Relaxed crystal structures

K3AsS4 (I-43m), relaxed in HSEsol:
{"group": "I-43m", "cell": {"a": 7.598}, "sites": [["K", "6b", 0, 0.5, 0.5], ["As", "2a", 0, 0, 0], ["S", "8c", 0.165, 0.165, 0.165]]}

K3TaS4 (I-43m), relaxed in HSEsol:
{"group": "I-43m", "cell": {"a": 7.694}, "sites": [["K", "6b", 0, 0.5, 0.5], ["Ta", "2a", 0, 0, 0], ["S", "8c", 0.1704, 0.1704, 0.1704]]}

KBS2 (I-42d), relaxed in HSEsol:
{"group": "I-42d", "cell": {"a": 6.218, "c": 7.521}, "sites": [["K", "4b", 0, 0, 0.5], ["B", "4a", 0, 0, 0], ["S", "8d", 0.1203, 0.25, 0.125]]}

K2S2 (P63/mmc), relaxed in HSEsol:
{"group": "P6_3/mmc", "cell": {"a": 5.011, "c": 10.779}, "sites": [["K", "2a", 0, 0, 0], ["K", "2c", "1/3", "2/3", 0.25], ["S", "4f", "1/3", "2/3", 0.6516]]}
